Relaxed surfaces of NbSeBr3 (P2/c)

Miller indices refer to the conventional cell with roughly a = 6.9 Å, b = 7.1 Å, c = 12.7 Å, beta = 98.4°. A slab's termination, or an adsorbate's site, needn't be the most stable one. Unless it was free, the lattice is the bulk crystal's, which may come from another functional.

A (110) slab with H added as an adsorbate (24 Br, 1 H, 8 Nb and 8 Se atoms, net moment 1 μB), relaxed in r2SCAN+rVV10 with the first 20 atoms held:
41
Lattice="9.5666 0 0 1.365 12.463 0 0 0 25.801" pbc="T T F"
Br 2.05 10.644 6.127
Se 9.576 7.932 6.545
Br 0.833 4.775 7.599
Br 1.57 1.434 7.715
Se 8.277 8.989 8.134
Nb 1.233 9.583 8.24
Br 2.882 7.594 8.322
Br 4.174 4.14 8.817
Nb 9.868 7.013 8.937
Br 9.793 11.891 9.069
Br 3.414 10.782 9.432
Nb 1.968 3.2 9.559
Br 7.666 6.005 9.657
Br 8.931 2.611 10.084
Nb 1.016 0.642 10.246
Se 3.51 1.229 10.476
Br 10.321 8.754 10.782
Br 1.449 5.455 10.87
Br 6.97 10.256 10.925
Se 5.124 7.405 11.317
Se 2.157 2.322 11.977
Br 1.69 11.929 12.351
Br 5.859 4.288 12.527
Br 6.461 1.077 12.652
Se 3.74 8.521 12.787
Nb 6.231 9.102 13.056
Br 7.88 7.138 13.273
Nb 5.259 6.558 13.754
Br 9.161 3.713 13.927
Br 5.193 11.418 13.857
Br 8.329 10.311 14.316
Br 3.04 5.607 14.444
Nb 6.956 2.773 14.588
Br 4.252 2.097 14.922
Nb 5.923 0.121 15.247
Se 8.347 0.689 15.261
Br 5.601 8.33 15.593
Br 6.338 5.041 15.772
Se 6.623 2.016 17.084
Br 6.439 11.42 17.252
H 5.33 2.701 17.416

A (110) slab with H added as an adsorbate (24 Br, 1 H, 8 Nb and 8 Se atoms, net moment 1 μB), relaxed in r2SCAN+rVV10 with the first 20 atoms held:
41
Lattice="9.5666 0 0 1.365 12.463 0 0 0 25.801" pbc="T T F"
Br 2.05 10.644 6.127
Se 9.576 7.932 6.545
Br 0.833 4.775 7.599
Br 1.57 1.434 7.715
Se 8.277 8.989 8.134
Nb 1.233 9.583 8.24
Br 2.882 7.594 8.322
Br 4.174 4.14 8.817
Nb 9.868 7.013 8.937
Br 9.793 11.891 9.069
Br 3.414 10.782 9.432
Nb 1.968 3.2 9.559
Br 7.666 6.005 9.657
Br 8.931 2.611 10.084
Nb 1.016 0.642 10.246
Se 3.51 1.229 10.476
Br 10.321 8.754 10.782
Br 1.449 5.455 10.87
Br 6.97 10.256 10.925
Se 5.124 7.405 11.317
Se 2.142 2.317 11.982
Br 5.693 4.285 12.381
Br 1.62 11.946 12.378
Br 6.47 1.001 12.476
Nb 6.069 9.176 12.976
Br 7.781 7.221 13.23
Se 3.498 8.714 13.244
Br 9.086 3.791 13.571
Nb 5.085 6.54 13.665
Br 5.173 11.499 13.833
Br 8.309 10.332 14.21
Nb 6.909 2.758 14.304
Br 2.954 5.536 14.424
H 3.24 9.261 14.619
Nb 6.007 0.19 15.031
Br 4.338 2.163 14.965
Se 8.529 0.79 15.105
Br 6.344 4.99 15.611
Br 5.668 8.251 15.564
Se 7.238 1.856 16.701
Br 6.54 11.605 17.145

A (110) slab (24 Br, 8 Nb and 8 Se atoms), relaxed in r2SCAN+rVV10 with the first 20 atoms held:
40
Lattice="9.5666 0 0 1.365 12.463 0 0 0 25.801" pbc="T T F"
Br 2.05 10.644 6.127
Se 9.576 7.932 6.545
Br 0.833 4.775 7.599
Br 1.57 1.434 7.715
Se 8.277 8.989 8.134
Nb 1.233 9.583 8.24
Br 2.882 7.594 8.322
Br 4.174 4.14 8.817
Nb 9.868 7.013 8.937
Br 9.793 11.891 9.069
Br 3.414 10.782 9.432
Nb 1.968 3.2 9.559
Br 7.666 6.005 9.657
Br 8.931 2.611 10.084
Nb 1.016 0.642 10.246
Se 3.51 1.229 10.476
Br 10.321 8.754 10.782
Br 1.449 5.455 10.87
Br 6.97 10.256 10.925
Se 5.124 7.405 11.317
Se 2.149 2.318 11.984
Br 5.808 4.263 12.435
Br 1.67 11.926 12.375
Br 6.506 0.964 12.52
Se 3.761 8.493 12.827
Nb 6.257 9.076 13.056
Br 7.906 7.106 13.215
Br 9.163 3.714 13.632
Nb 5.304 6.522 13.745
Br 5.222 11.397 13.876
Br 8.413 10.291 14.23
Nb 6.966 2.705 14.362
Br 3.101 5.593 14.507
Br 4.388 2.123 14.988
Nb 6.039 0.135 15.064
Se 8.561 0.73 15.164
Br 5.709 8.287 15.588
Br 6.443 4.944 15.703
Se 7.269 1.79 16.754
Br 6.607 11.533 17.182

A (110) slab with H added as an adsorbate (24 Br, 1 H, 8 Nb and 8 Se atoms, net moment 1 μB), relaxed in HSE06+D4 with the first 20 atoms held:
41
Lattice="9.5666 0 0 1.365 12.463 0 0 0 25.801" pbc="T T F"
Br 2.05 10.644 6.127
Se 9.576 7.932 6.545
Br 0.833 4.775 7.599
Br 1.57 1.434 7.715
Se 8.277 8.989 8.134
Nb 1.233 9.583 8.24
Br 2.882 7.594 8.322
Br 4.174 4.14 8.817
Nb 9.868 7.013 8.937
Br 9.793 11.891 9.069
Br 3.414 10.782 9.432
Nb 1.968 3.2 9.559
Br 7.666 6.005 9.657
Br 8.931 2.611 10.084
Nb 1.016 0.642 10.246
Se 3.51 1.229 10.476
Br 10.321 8.754 10.782
Br 1.449 5.455 10.87
Br 6.97 10.256 10.925
Se 5.124 7.405 11.317
Se 2.12 2.302 11.957
Br 5.688 4.303 12.37
Br 1.617 11.958 12.362
Br 6.438 1.014 12.459
Nb 6.065 9.191 12.966
Br 7.756 7.242 13.225
Se 3.519 8.711 13.237
Br 9.044 3.797 13.575
Nb 5.09 6.558 13.644
Br 5.16 11.501 13.804
Br 8.272 10.355 14.187
Nb 6.869 2.768 14.274
Br 2.972 5.555 14.396
H 3.277 9.252 14.613
Br 4.317 2.179 14.902
Nb 5.968 0.213 14.983
Se 8.471 0.821 15.061
Br 5.672 8.262 15.532
Br 6.318 4.995 15.579
Se 7.171 1.852 16.654
Br 6.479 11.64 17.086

A (110) slab (24 Br, 8 Nb and 8 Se atoms), relaxed in HSE06+D4 with the first 20 atoms held:
40
Lattice="9.5666 0 0 1.365 12.463 0 0 0 25.801" pbc="T T F"
Br 2.05 10.644 6.127
Se 9.576 7.932 6.545
Br 0.833 4.775 7.599
Br 1.57 1.434 7.715
Se 8.277 8.989 8.134
Nb 1.233 9.583 8.24
Br 2.882 7.594 8.322
Br 4.174 4.14 8.817
Nb 9.868 7.013 8.937
Br 9.793 11.891 9.069
Br 3.414 10.782 9.432
Nb 1.968 3.2 9.559
Br 7.666 6.005 9.657
Br 8.931 2.611 10.084
Nb 1.016 0.642 10.246
Se 3.51 1.229 10.476
Br 10.321 8.754 10.782
Br 1.449 5.455 10.87
Br 6.97 10.256 10.925
Se 5.124 7.405 11.317
Se 2.121 2.301 11.958
Br 5.8 4.279 12.415
Br 1.658 11.939 12.358
Br 6.474 0.973 12.491
Se 3.765 8.464 12.829
Nb 6.241 9.07 13.037
Br 7.878 7.111 13.216
Br 9.113 3.704 13.632
Nb 5.303 6.525 13.726
Br 5.198 11.386 13.822
Br 8.372 10.306 14.203
Nb 6.911 2.705 14.328
Br 3.105 5.597 14.477
Br 4.352 2.127 14.907
Nb 5.984 0.143 14.999
Se 8.487 0.75 15.114
Br 5.702 8.292 15.549
Br 6.403 4.933 15.671
Se 7.174 1.764 16.701
Br 6.505 11.563 17.103

A (110) slab with H added as an adsorbate (24 Br, 1 H, 8 Nb and 8 Se atoms, net moment 1 μB), relaxed in HSE06+D4 with the first 20 atoms held:
41
Lattice="9.5666 0 0 1.365 12.463 0 0 0 25.801" pbc="T T F"
Br 2.05 10.644 6.127
Se 9.576 7.932 6.545
Br 0.833 4.775 7.599
Br 1.57 1.434 7.715
Se 8.277 8.989 8.134
Nb 1.233 9.583 8.24
Br 2.882 7.594 8.322
Br 4.174 4.14 8.817
Nb 9.868 7.013 8.937
Br 9.793 11.891 9.069
Br 3.414 10.782 9.432
Nb 1.968 3.2 9.559
Br 7.666 6.005 9.657
Br 8.931 2.611 10.084
Nb 1.016 0.642 10.246
Se 3.51 1.229 10.476
Br 10.321 8.754 10.782
Br 1.449 5.455 10.87
Br 6.97 10.256 10.925
Se 5.124 7.405 11.317
Se 2.133 2.305 11.953
Br 1.699 11.929 12.332
Br 5.836 4.298 12.522
Br 6.425 1.091 12.625
Se 3.75 8.504 12.787
Nb 6.225 9.094 13.038
Br 7.854 7.134 13.271
Nb 5.26 6.568 13.738
Br 5.196 11.407 13.822
Br 9.108 3.716 13.914
Br 8.31 10.321 14.278
Br 3.05 5.632 14.443
Nb 6.912 2.783 14.545
Br 4.236 2.089 14.875
Nb 5.904 0.126 15.19
Se 8.305 0.702 15.193
Br 5.611 8.338 15.557
Br 6.305 5.032 15.746
Se 6.591 2.001 17.014
Br 6.425 11.429 17.185
H 5.298 2.675 17.353
